Relaxed structures from a DFT study of an adlayer of CH3O on Ni/Si-terminated NiSi(111)

They can include metastable forms and reference structures, such as a clean host or a free molecule. Learned potentials proposed many of the starting structures, and made any amorphous part.

A slab (C14H42Ni42O14Si48), relaxed in rev-vdW-DF2 with the first 51 atoms held:
160
Lattice="12.2077 0 0 -3.6401 9.4845 0 0 0 25" pbc="T T F"
Si 10.925 0.632 6
Si 5.643 3.794 6
Si 0.36 6.955 6
Ni 10.224 2.833 6.214
Ni 4.942 5.995 6.214
Ni -0.341 9.156 6.214
Si 5.426 0.475 6.349
Si 0.144 3.637 6.349
Si 7.069 6.798 6.349
Si 1.746 1.488 6.425
Si 8.671 4.65 6.425
Si 3.389 7.811 6.425
Ni 3.874 2.291 6.56
Ni -1.409 5.453 6.56
Ni 5.516 8.614 6.56
Si 8.455 1.331 6.774
Si 3.172 4.492 6.774
Si -2.11 7.654 6.774
Ni 6.365 2.25 7.511
Ni 1.083 5.412 7.511
Ni 8.008 8.573 7.511
Ni -0.119 1.743 7.78
Ni 6.806 4.905 7.78
Ni 1.523 8.066 7.78
Si 9.998 2.662 8.517
Si 4.716 5.824 8.517
Si -0.567 8.985 8.517
Ni 2.372 1.702 8.731
Ni 9.297 4.863 8.731
Ni 4.015 8.025 8.731
Si 6.102 0.357 8.942
Si 4.499 2.505 8.866
Si 0.82 3.518 8.942
Si -0.783 5.667 8.866
Si 7.745 6.68 8.942
Si 6.142 8.828 8.866
Ni 8.229 1.16 9.077
Ni 2.947 4.321 9.077
Ni -2.336 7.483 9.077
Si 0.603 0.2 9.291
Si 7.528 3.361 9.291
Si 2.246 6.522 9.291
Ni 10.721 1.119 10.028
Ni 5.438 4.28 10.028
Ni 0.156 7.441 10.028
Ni 4.236 0.612 10.296
Ni -1.046 3.773 10.296
Ni 5.879 6.934 10.296
Si 2.147 1.531 11.033
Si 9.072 4.692 11.033
Si 3.789 7.854 11.033
Ni 1.428 3.77 11.141
Ni 6.761 0.57 11.276
Ni 8.329 6.877 11.311
Si 6.86 8.718 11.298
Si 5.205 2.333 11.363
Si 8.892 1.456 11.516
Ni 7.328 3.169 11.542
Si 3.634 4.548 11.499
Si -0.161 5.568 11.475
Si -1.689 7.647 11.545
Ni 0.46 0.025 11.603
Ni 2.018 6.302 11.582
Si -0.253 2.225 11.664
Si 1.184 8.515 11.794
Si 6.579 5.353 11.98
Ni 2.815 0.043 12.641
Ni 10.059 3.109 12.629
Ni 4.45 6.401 12.575
Ni 3.055 2.69 12.695
Ni 5.064 8.927 12.776
Ni -2.061 5.741 12.873
Ni 5.312 3.298 13.322
Ni 7.601 8.543 13.384
Si 6.677 0.314 13.531
Si 1.57 4.28 13.463
Ni 0.436 6.339 13.667
Si 10.188 1.045 13.784
Ni 0.053 2.268 13.809
Si 2.672 7.054 13.788
Ni 1.145 8.682 14.011
Si 4.22 1.395 14.118
Si -2.477 8.888 14.133
Ni 5.933 5.264 14.232
Si 8.236 6.444 14.154
Si -0.748 4.45 14.3
Si 5.863 7.468 14.412
O 7.077 1.409 14.948
O 8.252 3.796 14.892
O 0.798 0.717 15.24
Si 6.726 3.183 15.151
O 2.668 4.196 15.316
Si -0.802 7.537 15.324
O 9.64 1.173 15.35
O 3.287 6.567 15.479
H 10.064 3.187 15.562
Si 4.176 5.013 15.562
O 4.55 1.892 15.714
H 2.537 2.174 15.749
O 8.422 6.589 15.844
H 4.151 9.186 15.791
H 1.07 3.106 15.91
C 9.229 3.791 15.902
O -0.277 4.382 15.931
O 5.71 8.031 15.989
C 7.153 0.529 16.094
C 2.137 3.118 16.09
H 9.555 4.823 16.078
H 6.142 0.189 16.335
H 1.874 7.757 16.259
O 0.114 8.688 16.314
H 6.621 5.78 16.492
H 1.553 6.019 16.508
C 2.323 6.805 16.519
C 0.993 0.466 16.633
C 10.321 1.086 16.569
H 11.095 1.858 16.645
H 10.775 0.098 16.685
O -1.279 6.616 16.656
H 2.039 0.215 16.824
O 6.622 3.112 16.8
H 8.87 3.33 16.828
H 7.6 1.066 16.933
C 7.609 6.091 16.868
H -3.278 9.109 16.954
C 4.362 1.762 17.106
H 0.718 1.352 17.219
H 2.336 3.279 17.153
O 4.38 4.864 17.219
C -0.455 4.205 17.301
H 8.066 5.214 17.338
C 5.302 7.837 17.315
H 9.602 1.244 17.393
H 3.419 1.273 17.354
H 4.371 2.763 17.534
H 2.839 6.868 17.477
H 4.333 8.326 17.509
H 5.186 1.208 17.559
H -0.02 3.242 17.628
H -1.505 4.221 17.62
H 5.219 6.778 17.578
H 7.496 6.86 17.645
C 0.412 8.439 17.688
H 0.073 5.005 17.849
C -1.915 6.805 17.896
H 0.461 7.369 17.912
H -2.51 7.728 17.951
H 6.036 8.31 17.991
H 1.381 8.883 17.951
H 9.623 5.962 18.099
C 6.814 3.333 18.156
H -0.353 8.895 18.342
H 7.885 3.315 18.436
H 2.596 4.87 18.35
H 6.396 4.303 18.469
C 3.692 4.881 18.456
H 6.311 2.54 18.743
H -1.182 6.826 18.722
H 3.975 5.784 19.027
H 3.991 4.002 19.052

A slab (C15H45Ni42O15Si48), relaxed in rev-vdW-DF2 with the first 51 atoms held:
165
Lattice="12.2077 0 0 -3.6401 9.4845 0 0 0 25" pbc="T T F"
Si 10.925 0.632 6
Si 5.643 3.794 6
Si 0.36 6.955 6
Ni 10.224 2.833 6.214
Ni 4.942 5.995 6.214
Ni -0.341 9.156 6.214
Si 5.426 0.475 6.349
Si 0.144 3.637 6.349
Si 7.069 6.798 6.349
Si 1.746 1.488 6.425
Si 8.671 4.65 6.425
Si 3.389 7.811 6.425
Ni 3.874 2.291 6.56
Ni -1.409 5.453 6.56
Ni 5.516 8.614 6.56
Si 8.455 1.331 6.774
Si 3.172 4.492 6.774
Si -2.11 7.654 6.774
Ni 6.365 2.25 7.511
Ni 1.083 5.412 7.511
Ni 8.008 8.573 7.511
Ni -0.119 1.743 7.78
Ni 6.806 4.905 7.78
Ni 1.523 8.066 7.78
Si 9.998 2.662 8.517
Si 4.716 5.824 8.517
Si -0.567 8.985 8.517
Ni 2.372 1.702 8.731
Ni 9.297 4.863 8.731
Ni 4.015 8.025 8.731
Si 6.102 0.357 8.942
Si 4.499 2.505 8.866
Si 0.82 3.518 8.942
Si -0.783 5.667 8.866
Si 7.745 6.68 8.942
Si 6.142 8.828 8.866
Ni 8.229 1.16 9.077
Ni 2.947 4.321 9.077
Ni -2.336 7.483 9.077
Si 0.603 0.2 9.291
Si 7.528 3.361 9.291
Si 2.246 6.522 9.291
Ni 10.721 1.119 10.028
Ni 5.438 4.28 10.028
Ni 0.156 7.441 10.028
Ni 4.236 0.612 10.296
Ni -1.046 3.773 10.296
Ni 5.879 6.934 10.296
Si 2.147 1.531 11.033
Si 9.072 4.692 11.033
Si 3.789 7.854 11.033
Ni 6.684 0.608 11.29
Si 5.13 2.428 11.34
Ni 1.437 3.755 11.261
Ni 8.327 6.887 11.339
Si -0.053 5.576 11.393
Si 6.765 8.722 11.404
Si 8.873 1.316 11.527
Si -1.636 7.751 11.477
Ni -3.228 9.471 11.51
Ni 7.307 3.167 11.614
Si 3.66 4.594 11.613
Ni 2.094 6.334 11.574
Si -0.35 2.186 11.79
Si 6.435 5.431 12.009
Si 1.277 8.588 11.99
Ni 9.785 3.175 12.505
Ni -1.983 5.795 12.587
Ni 3.204 2.602 12.651
Ni 4.847 8.843 12.73
Ni -0.786 9.386 12.966
Ni 5.424 3.633 13.293
Ni 4.532 6.142 13.301
Si 6.463 1.506 13.429
Ni 0.557 5.883 13.542
Ni 7.407 9.077 13.518
Si 8.263 7.01 13.644
Si 2.634 7.202 13.645
Si 0.862 0.507 13.746
Si 1.435 3.54 13.704
Si 7.985 3.84 13.725
Si -0.985 4.269 13.888
Ni -0.455 2.187 14.021
Ni 1.805 9.21 14.253
Si 3.918 1.45 14.379
Ni 6.811 5.598 14.503
Si 5.829 7.745 14.462
O 7.606 2.252 14.611
O -2.492 6.959 14.836
Si -1.175 8.203 14.858
H 9.491 1.584 15.161
O 2.24 4.254 15.239
Si 3.873 5.126 15.216
O 0.086 7.136 15.245
O 4.944 3.861 15.479
C 8.468 1.626 15.576
H 8.086 0.62 15.748
H 8.978 5.293 15.78
O 3.229 1.734 15.853
H -1.441 5.487 15.878
C 9.796 5.999 15.927
O 5.35 8.171 15.999
O 5.602 0.127 16.121
H 0.556 4.478 16.445
O 6.836 5.879 16.445
O -1.523 8.73 16.402
H 5.607 2.2 16.512
H 8.44 2.232 16.494
H 1.332 2.867 16.489
H 6.726 3.595 16.466
C 1.51 3.947 16.462
H 8.629 8.396 16.473
C 5.685 3.295 16.572
O 3.572 5.911 16.628
H 1.617 6.688 16.55
C 0.575 7.013 16.605
H 10.39 0.09 16.651
H 0.558 0.599 16.697
H 10.935 2.731 16.941
H -2.501 6.523 16.882
H 3.404 8.351 16.947
C -2.804 9.037 16.916
C 6.123 8.748 17.032
H 0.516 7.986 17.09
C 3.352 1.555 17.25
H -0.036 6.289 17.161
C 2.719 9.17 17.204
H 2.102 4.274 17.323
H 4.088 0.78 17.486
H 5.31 3.666 17.532
H 8.208 4.621 17.474
H 6.77 7.987 17.49
H 6.959 0.519 17.637
C 7.477 5.453 17.601
H 2.373 1.275 17.661
H 3.649 2.503 17.722
H 5.433 9.146 17.795
C 4.095 6.01 17.938
H 5.142 6.326 17.903
C 10.855 2.833 18.036
H 2.067 8.815 18.038
H -2.791 8.878 18.008
H 8.035 6.276 18.102
H 9.829 2.591 18.353
O -1.013 4.179 18.377
H 6.749 5.076 18.355
H -0.653 2.122 18.509
H 4.013 5.047 18.476
H 3.497 6.757 18.483
H -0.752 8.338 18.986
O -1.644 6.551 19.483
Si -1.433 4.959 19.752
C -0.731 7.605 19.804
H 0.297 7.231 19.926
H 1.056 3.379 20.118
O 9.362 4.286 20.228
H -1.044 8.091 20.741
O -0.24 4.837 20.876
H 8.229 5.872 20.982
C 0.54 3.658 21.053
C 8.517 4.839 21.235
H 7.612 4.221 21.291
H -0.082 2.808 21.384
H 1.294 3.862 21.825
H 9.015 4.835 22.219

A slab (C15H45Ni42O15Si48), relaxed in rev-vdW-DF2 with the first 51 atoms held:
165
Lattice="12.2077 0 0 -3.6401 9.4845 0 0 0 25" pbc="T T F"
Si 10.925 0.632 6
Si 5.643 3.794 6
Si 0.36 6.955 6
Ni 10.224 2.833 6.214
Ni 4.942 5.995 6.214
Ni -0.341 9.156 6.214
Si 5.426 0.475 6.349
Si 0.144 3.637 6.349
Si 7.069 6.798 6.349
Si 1.746 1.488 6.425
Si 8.671 4.65 6.425
Si 3.389 7.811 6.425
Ni 3.874 2.291 6.56
Ni -1.409 5.453 6.56
Ni 5.516 8.614 6.56
Si 8.455 1.331 6.774
Si 3.172 4.492 6.774
Si -2.11 7.654 6.774
Ni 6.365 2.25 7.511
Ni 1.083 5.412 7.511
Ni 8.008 8.573 7.511
Ni -0.119 1.743 7.78
Ni 6.806 4.905 7.78
Ni 1.523 8.066 7.78
Si 9.998 2.662 8.517
Si 4.716 5.824 8.517
Si -0.567 8.985 8.517
Ni 2.372 1.702 8.731
Ni 9.297 4.863 8.731
Ni 4.015 8.025 8.731
Si 6.102 0.357 8.942
Si 4.499 2.505 8.866
Si 0.82 3.518 8.942
Si -0.783 5.667 8.866
Si 7.745 6.68 8.942
Si 6.142 8.828 8.866
Ni 8.229 1.16 9.077
Ni 2.947 4.321 9.077
Ni -2.336 7.483 9.077
Si 0.603 0.2 9.291
Si 7.528 3.361 9.291
Si 2.246 6.522 9.291
Ni 10.721 1.119 10.028
Ni 5.438 4.28 10.028
Ni 0.156 7.441 10.028
Ni 4.236 0.612 10.296
Ni -1.046 3.773 10.296
Ni 5.879 6.934 10.296
Si 2.147 1.531 11.033
Si 9.072 4.692 11.033
Si 3.789 7.854 11.033
Ni 6.654 0.585 11.207
Ni 8.315 7.016 11.16
Ni 1.442 3.795 11.257
Si -0.143 5.587 11.347
Si 5.141 2.4 11.375
Si 6.756 8.767 11.351
Si 8.848 1.402 11.488
Si 3.632 4.586 11.495
Ni 7.297 3.205 11.578
Ni 2.029 6.347 11.701
Si -1.733 7.623 11.662
Ni 0.44 0.035 11.761
Si 1.032 8.552 11.926
Si -0.429 2.313 11.981
Si 6.674 5.479 11.973
Ni 3.204 2.606 12.649
Ni 9.743 3.184 12.579
Ni 4.706 9.017 12.684
Ni 4.619 6.326 12.765
Ni 9.047 5.689 13.054
Ni 10.583 0.466 13.237
Ni -0.915 9.236 13.228
Si 1.104 4.615 13.369
Ni -0.559 6.442 13.374
Ni 5.648 2.946 13.474
Si 3.02 7.665 13.52
Si 8.279 7.857 13.515
Si 6.56 0.816 13.606
Si 1.333 1.414 13.578
Si 7.866 3.799 13.844
Ni -0.168 2.95 14.244
Ni 6.795 5.974 14.228
Ni 1.274 8.762 14.158
Si 4.082 1.398 14.317
Si -1.703 4.639 14.349
Si 5.858 8.043 14.304
O 2.499 4.697 14.563
Si 4.161 5.525 14.828
O -2.945 8.056 14.983
O 4.968 4.043 15.087
O 10.148 1.436 15.18
O 7.423 1.099 15.276
Si 8.72 2.274 15.504
O -0.841 6.827 15.471
Si -1.069 8.548 15.476
H 1.781 3.076 15.609
H 1.236 6.547 15.611
H 8.423 6.309 15.678
C 2.285 4.01 15.815
O 5.266 8.445 15.793
H -0.158 0.983 15.867
O 3.632 1.753 15.88
O 9.849 4.581 15.924
H 0.166 5.113 15.86
C 0.298 6.183 16.047
C 11.014 0.786 16.138
H 6.728 3.872 16.138
C 8.772 7.26 16.07
H 3.129 8.809 16.111
H 7.202 9.206 16.058
H 5.646 2.485 16.167
O -0.247 3.162 16.221
C 5.686 3.566 16.214
H 3.257 3.806 16.228
O 0.572 8.715 16.161
C 6.77 0.392 16.345
O 6.356 5.998 16.254
O 3.618 6.196 16.266
H 5.747 0.752 16.394
H 1.723 4.638 16.495
H 7.971 7.793 16.576
H -2.625 7.053 16.757
O -1.82 9.198 16.842
H 0.326 6.316 17.133
H 10.808 1.131 17.153
O 8.752 2.289 17.155
H 5.255 3.921 17.153
H 7.86 4.894 17.184
C 5.445 8.41 17.19
H 7.294 0.572 17.28
C 3.693 1.778 17.28
H 1.094 1.95 17.284
C 10.238 4.711 17.289
C 0.371 2.781 17.393
H -0.962 5.088 17.423
C 7.063 5.625 17.383
H 1.814 7.68 17.454
H 6.308 7.82 17.498
C 1.008 8.422 17.485
C 3.73 5.856 17.637
H 5.564 9.436 17.567
H 3.165 0.924 17.692
H 4.723 1.785 17.666
H 3.204 2.69 17.661
H 4.551 7.986 17.654
H 10.19 3.735 17.774
H 9.541 5.397 17.791
H 0.909 3.62 17.903
H 3.345 4.848 17.859
H 7.55 6.474 17.922
H 4.763 5.93 17.985
H 1.386 9.317 17.997
H -0.376 2.439 18.149
H 6.931 2.646 18.139
H 0.188 8.025 18.101
H 6.414 5.156 18.159
H 3.117 6.562 18.221
C -2.211 8.881 18.156
C 8.007 2.521 18.327
H -3.304 8.983 18.269
H -1.935 7.854 18.457
H 8.373 3.425 18.839
H 1.901 0.095 18.874
H 8.145 1.66 19.007

A slab (C15H45Ni42O15Si48), relaxed in rev-vdW-DF2 with the first 51 atoms held:
165
Lattice="12.2077 0 0 -3.6401 9.4845 0 0 0 25" pbc="T T F"
Si 10.925 0.632 6
Si 5.643 3.794 6
Si 0.36 6.955 6
Ni 10.224 2.833 6.214
Ni 4.942 5.995 6.214
Ni -0.341 9.156 6.214
Si 5.426 0.475 6.349
Si 0.144 3.637 6.349
Si 7.069 6.798 6.349
Si 1.746 1.488 6.425
Si 8.671 4.65 6.425
Si 3.389 7.811 6.425
Ni 3.874 2.291 6.56
Ni -1.409 5.453 6.56
Ni 5.516 8.614 6.56
Si 8.455 1.331 6.774
Si 3.172 4.492 6.774
Si -2.11 7.654 6.774
Ni 6.365 2.25 7.511
Ni 1.083 5.412 7.511
Ni 8.008 8.573 7.511
Ni -0.119 1.743 7.78
Ni 6.806 4.905 7.78
Ni 1.523 8.066 7.78
Si 9.998 2.662 8.517
Si 4.716 5.824 8.517
Si -0.567 8.985 8.517
Ni 2.372 1.702 8.731
Ni 9.297 4.863 8.731
Ni 4.015 8.025 8.731
Si 6.102 0.357 8.942
Si 4.499 2.505 8.866
Si 0.82 3.518 8.942
Si -0.783 5.667 8.866
Si 7.745 6.68 8.942
Si 6.142 8.828 8.866
Ni 8.229 1.16 9.077
Ni 2.947 4.321 9.077
Ni -2.336 7.483 9.077
Si 0.603 0.2 9.291
Si 7.528 3.361 9.291
Si 2.246 6.522 9.291
Ni 10.721 1.119 10.028
Ni 5.438 4.28 10.028
Ni 0.156 7.441 10.028
Ni 4.236 0.612 10.296
Ni -1.046 3.773 10.296
Ni 5.879 6.934 10.296
Si 2.147 1.531 11.033
Si 9.072 4.692 11.033
Si 3.789 7.854 11.033
Ni 6.633 0.644 11.156
Ni 1.416 3.789 11.224
Si 5.119 2.437 11.328
Ni 8.367 6.953 11.253
Si 6.82 8.709 11.263
Si -0.147 5.585 11.358
Si 3.642 4.587 11.54
Si -1.631 7.775 11.531
Si 8.809 1.312 11.559
Ni 2.047 6.321 11.592
Ni 0.399 0.039 11.743
Ni 7.335 3.211 11.717
Si 1.301 8.621 11.931
Si -0.345 2.291 11.972
Si 6.538 5.458 11.986
Ni 9.836 3.094 12.546
Ni -2.077 5.82 12.64
Ni 3.107 2.65 12.662
Ni 4.536 6.301 12.914
Ni 4.261 9.013 12.9
Ni -0.658 9.465 12.919
Ni 10.353 0.301 13.148
Ni 5.34 3.58 13.229
Si 6.697 1.557 13.41
Ni 0.293 6.528 13.378
Si 8.121 7.792 13.388
Si 1.285 4.351 13.459
Si 1.382 1.396 13.602
Si 2.664 7.296 13.625
Si 8.448 4.555 13.657
Ni 6.844 6.043 14.217
Ni 1.826 9.262 14.176
Si 4.227 1.639 14.278
Si 5.643 7.978 14.285
Ni -0.169 2.837 14.374
Si -1.109 4.868 14.372
O -2.863 7.952 14.746
O 2.447 4.604 14.843
O 10.356 1.366 14.943
O 7.776 1.87 14.853
Si 3.954 5.555 15.037
Si -1.25 8.736 14.979
Si 9.31 2.736 15.059
O 4.974 4.23 15.142
O -0.304 7.361 15.223
H 7.051 0.187 15.747
H 8.581 6.322 15.74
O 3.737 1.916 15.828
H 1.785 2.917 15.786
O 5.156 8.281 15.84
H 7.088 9.064 15.794
H -0.138 0.73 15.941
H 6.863 3.958 15.926
O -1.71 5.218 15.867
C 10.987 0.612 15.997
C 7.564 1.09 16.045
H 5.744 2.595 15.993
H 1.586 7.028 15.98
C 8.941 7.313 15.979
C 5.835 3.668 16.119
C 2.124 3.907 16.062
O 1.504 9.192 16.134
O 6.522 6.083 16.184
C 0.546 6.847 16.244
H 0.372 5.772 16.284
O -0.353 2.914 16.424
H 8.533 0.839 16.451
H 8.165 7.908 16.453
O -1.614 9.395 16.462
O 9.025 3.102 16.644
H 3.03 3.833 16.649
H 1.346 4.448 16.591
O 3.628 6.116 16.556
H -2.399 7.243 16.617
H 6.998 1.678 16.768
H 10.621 0.907 16.981
H 5.537 3.952 17.133
C 3.956 1.716 17.203
H 0.326 7.29 17.216
H 2.924 8.101 17.207
C 5.452 8.176 17.211
H 1.302 1.98 17.304
H 7.781 4.886 17.348
C -1.595 5.235 17.272
C 2.151 8.873 17.321
C 7.119 5.77 17.39
H 6.515 8.323 17.441
H 3.78 0.685 17.479
H 4.975 1.965 17.519
C 0.339 2.467 17.531
H -0.891 4.474 17.611
H -1.262 6.219 17.623
H 5.171 7.203 17.591
H 9.626 5.058 17.705
H 6.265 0.26 17.825
H 3.264 2.371 17.763
H 7.721 6.596 17.837
C -1.806 9.041 17.824
H 4.883 8.952 17.751
C 3.425 5.722 17.902
C 9.185 2.691 17.983
H -2.858 8.778 18.02
H -0.23 1.708 18.119
H 2.362 5.506 18.092
H -1.168 8.202 18.139
H 1.428 8.498 18.081
H 8.844 1.656 18.15
H 4.018 4.837 18.18
H 6.349 5.547 18.166
H 10.228 2.777 18.307
H 0.566 3.289 18.261
H 2.078 0.421 18.457
H 8.563 3.347 18.616
H 3.716 6.551 18.566
